Relaxed point defects in TaRuO4 (I41md)

Each is one defect in a periodic cell, named by the atoms that it adds and removes. Nearby atoms may have rearranged, and its site needn't be the most stable one. Unless it was free, the lattice is the bulk crystal's, which may come from another functional.

One O vacancy (O47Ru12Ta12, net moment 12 μB), relaxed in r2SCAN:
71
Lattice="-6.7613 6.7613 0 3.3806 -3.3806 -8.8313 -10.1419 -3.3806 2.9438" pbc="T T T"
Ta -3.379 3.369 -8.693
O -1.965 -3.39 -7.403
Ru -0.009 -3.386 -7.373
O -4.802 3.452 -7.382
O -5.413 -0.013 -7.291
O -1.372 0.005 -7.302
Ta -3.39 0.034 -7.2
Ru -3.379 -3.4 -5.902
O -10.149 -1.404 -5.943
O -3.386 -1.419 -5.921
O -10.118 1.392 -5.94
O -3.387 1.492 -5.927
O -6.763 -4.767 -5.845
O -0.039 -2.044 -5.818
Ta -6.768 -0.006 -5.767
Ta -0.014 -0.024 -5.782
O -6.761 2.014 -5.817
O -6.752 -2.054 -5.747
O -8.18 -0.027 -4.454
O -5.341 -0.003 -4.462
O -1.415 0.008 -4.457
O -2.016 -3.401 -4.358
Ru -10.137 -0.006 -4.424
Ru -3.382 0.026 -4.447
O -12.102 0.072 -4.435
O -8.772 -3.463 -4.346
Ta -6.76 -3.463 -4.301
O -4.751 -3.476 -4.344
Ta -6.755 3.367 -4.279
O -4.749 3.43 -4.345
O -6.757 -2.023 -3.014
Ru -6.753 -0.04 -2.959
Ru 0.003 -0.002 -2.953
O -6.749 1.934 -2.978
O -6.784 4.794 -2.974
O -10.135 -1.381 -2.882
O -3.384 -1.354 -2.901
Ru -13.524 0.208 -2.928
O -10.099 1.354 -2.877
O -3.379 1.363 -2.89
Ta -10.125 3.39 -2.84
Ta -3.373 3.37 -2.822
Ru -6.761 -3.542 -1.648
O -11.554 3.312 -1.558
O -8.732 -3.445 -1.55
O -8.725 3.37 -1.512
Ru -6.761 3.367 -1.478
O -4.797 3.393 -1.514
O -12.152 0.047 -1.407
Ta -10.136 -0.003 -1.38
O -8.113 -0.021 -1.412
O -5.394 -0.014 -1.41
O -1.358 0.003 -1.402
Ta -3.374 -0.009 -1.345
O -10.139 -1.408 -0.043
O -3.379 -1.433 -0.046
O -10.119 1.397 -0.037
O -3.399 1.417 -0.047
O -13.52 2.01 0.022
Ru -10.147 3.358 -0.019
O -6.757 -2.023 0.077
Ta -6.763 -0.005 0.108
O -6.763 2.025 0.086
O -6.774 4.742 0.072
O -12.101 0.006 1.437
O -8.175 -0.011 1.438
O -8.788 -3.392 1.547
Ru -10.134 -0.002 1.478
O -11.492 3.342 1.541
Ta -13.529 3.396 1.526
Ru -13.525 0.006 2.928
